Relaxed surfaces of Ag2ZnSnS4 (I-42m)

Miller indices refer to the conventional cell with roughly a = 5.6 Å, c = 12.2 Å. A slab's termination, or an adsorbate's site, needn't be the most stable one. Unless it was free, the lattice is the bulk crystal's, which may come from another functional.

A (102) slab (12 Ag, 24 S, 6 Sn and 6 Zn atoms), relaxed in r2SCAN+rVV10:
48
Lattice="5.4486 0 0 0 16.3334 0 0 0 24.7603" pbc="T T F"
S 1.622 3.951 6.833
S 1.499 12.06 6.787
S 1.271 8.295 7.312
S 1.294 0.002 7.474
Ag 2.331 6.102 7.787
Zn 2.392 10.303 7.757
Ag 2.398 14.017 7.812
Sn 2.358 2.045 7.981
Ag 0.296 12.282 8.933
Ag 0.333 4.22 9.001
S 4.329 2.076 9.331
Sn 5.44 8.267 9.335
S 4.118 10.293 9.304
Zn 0.013 16.286 9.434
S 4.16 6.203 9.477
S 4.184 14.387 9.497
S 1.39 0.191 11.327
Ag 2.732 2.339 11.293
S 1.406 4.471 11.33
S 1.437 8.315 11.294
Zn 2.771 6.395 11.372
Ag 2.705 10.523 11.406
S 1.263 12.593 11.398
Sn 2.744 14.497 11.44
Sn 0.019 4.55 13.321
S 4.114 2.523 13.434
S 3.988 6.454 13.362
Ag 5.429 8.524 13.354
Zn 0.046 12.652 13.388
S 4.131 14.576 13.43
Ag 0.008 0.375 13.467
S 4.161 10.732 13.467
Zn 2.737 2.761 15.326
S 1.46 4.66 15.263
S 1.436 12.844 15.284
S 1.605 0.638 15.429
Sn 2.716 10.781 15.426
S 1.394 8.754 15.456
Ag 3.02 6.765 15.827
Ag 3.057 14.827 15.759
Sn 5.082 0.669 16.779
Ag 5.122 5.031 16.948
Zn 5.116 8.745 17.003
Ag 5.056 12.945 16.974
S 4.018 2.712 17.287
S 3.995 10.752 17.449
S 4.346 15.096 17.927
S 4.223 6.987 17.973

A (102) slab (18 Ag, 36 S, 9 Sn and 9 Zn atoms), relaxed in r2SCAN+rVV10 with the first 24 atoms held:
72
Lattice="5.4486 0 0 0 16.3334 0 0 0 30.8483" pbc="T T F"
S 4.052 6.505 13.288
S 4.121 14.626 13.339
Ag 0 0.448 13.395
Sn 0 4.532 13.395
Ag 0 8.615 13.395
Zn 0 12.698 13.395
S 4.052 2.558 13.502
S 4.121 10.77 13.451
S 1.328 12.854 15.317
Zn 2.724 2.714 15.424
S 1.396 4.642 15.368
Ag 2.724 6.797 15.424
Sn 2.724 10.881 15.424
Ag 2.724 14.964 15.424
S 1.396 0.786 15.48
S 1.328 8.907 15.531
S 4.052 2.87 17.347
S 4.121 10.991 17.398
Sn 0 0.896 17.453
Ag 0 4.98 17.453
S 4.121 7.135 17.509
Zn 0 9.063 17.453
Ag 0 13.146 17.453
S 4.052 15.256 17.56
S 1.472 12.037 6.779
S 1.581 3.953 6.864
S 1.242 8.292 7.329
S 1.256 0.016 7.435
Ag 2.298 6.103 7.798
Zn 2.371 10.299 7.771
Ag 2.336 14.04 7.753
Sn 2.335 2.04 7.987
Ag 0.302 12.264 8.941
Ag 0.327 4.204 9.055
S 4.097 10.287 9.319
S 4.296 2.067 9.351
Sn 5.41 8.256 9.35
S 4.157 14.371 9.425
Zn 5.428 16.273 9.405
S 4.139 6.184 9.473
S 1.371 0.176 11.28
Ag 2.724 2.311 11.343
S 1.416 8.293 11.308
S 1.385 4.447 11.399
Zn 2.742 6.368 11.358
Ag 2.651 10.511 11.398
S 1.233 12.591 11.402
Sn 2.728 14.485 11.374
S 1.385 0.981 19.449
S 1.233 9.17 19.446
Ag 2.724 3.117 19.505
Sn 2.728 7.276 19.474
Ag 2.651 11.25 19.451
S 1.416 13.468 19.541
Zn 2.742 15.393 19.49
S 1.371 5.251 19.569
Zn 5.428 5.489 21.443
S 4.157 7.39 21.424
S 4.139 15.577 21.375
S 4.296 3.361 21.497
S 4.097 11.475 21.529
Sn 5.41 13.505 21.498
Ag 0.327 1.224 21.793
Ag 0.302 9.497 21.907
Sn 2.335 3.388 22.862
Ag 2.336 7.721 23.095
Zn 2.371 11.463 23.077
Ag 2.298 15.658 23.051
S 1.256 5.412 23.413
S 1.242 13.469 23.52
S 1.581 1.475 23.984
S 1.472 9.724 24.07
